Relaxed crystal structures

S2F2 (C2), relaxed in r2SCAN+D4:
{"group": "C2", "cell": {"a": 8.033, "b": 4.367, "c": 5.393, "beta": 108.42}, "sites": [["S", "4c", 0.0533, 0, 0.1817], ["F", "4c", 0.2154, 0.2577, 0.2623]]}

SF2 (C2), relaxed in r2SCAN+D4:
{"group": "C2", "cell": {"a": 8.283, "b": 4.202, "c": 4.751, "beta": 138.59}, "sites": [["S", "2a", 0, 0, 0], ["F", "4c", 0.1175, 0.2523, -0.0607]]}

SF4 (Fdd2), relaxed in r2SCAN+D4:
{"group": "Fdd2", "cell": {"a": 9.066, "b": 14.093, "c": 4.763}, "sites": [["S", "8a", 0, 0, 0], ["F", "16b", 0.1631, 0.0565, 0.0178], ["F", "16b", 0.0618, -0.0735, 0.2135]]}

(S4)(PF6)2 (C2/m), relaxed in r2SCAN+D4:
{"group": "C2/m", "cell": {"a": 11.087, "b": 7.406, "c": 6.424, "beta": 90.67}, "sites": [["S", "4g", 0, 0.1924, 0], ["S", "4i", 0.0676, 0, 0.1901], ["P", "4i", 0.19, 0.5, 0.3081], ["F", "8j", 0.0842, 0.3445, 0.3243], ["F", "8j", 0.2901, 0.3454, 0.2865], ["F", "4i", 0.1698, 0.5, 0.0571], ["F", "4i", 0.2027, 0.5, 0.5541]]}

(S4)(PF6)2 (P-1), relaxed in r2SCAN+D4:
{"group": "P-1", "cell": {"a": 5.985, "b": 6.29, "c": 7.343, "alpha": 95.25, "beta": 112.49, "gamma": 95.88}, "sites": [["P", "2i", 0.1947, 0.1787, 0.3185], ["S", "2i", 0.3075, 0.4967, 0.8097], ["S", "2i", 0.4404, 0.6957, 0.071], ["F", "2i", 0.1056, 0.835, 0.7561], ["F", "2i", 0.1591, 0.9223, 0.2795], ["F", "2i", 0.1672, 0.196, 0.0937], ["F", "2i", 0.2156, 0.1689, 0.5467], ["F", "2i", 0.2163, 0.4387, 0.3604], ["F", "2i", 0.4836, 0.1942, 0.3908]]}

(S4)(PF6)2 (P-1), relaxed in r2SCAN:
{"group": "P-1", "cell": {"a": 6.296, "b": 7.482, "c": 7.065, "alpha": 99.25, "beta": 115.28, "gamma": 85.83}, "sites": [["P", "2i", 0.237, 0.2192, 0.2938], ["S", "2i", 0.3045, 0.5005, 0.8007], ["S", "2i", 0.4167, 0.664, 0.0805], ["F", "2i", 0.0494, 0.7884, 0.7795], ["F", "2i", 0.2414, 1.0048, 0.2455], ["F", "2i", 0.191, 0.2392, 0.0563], ["F", "2i", 0.2734, 0.2061, 0.5363], ["F", "2i", 0.2212, 0.4382, 0.3467], ["F", "2i", 0.5145, 0.2307, 0.3725]]}
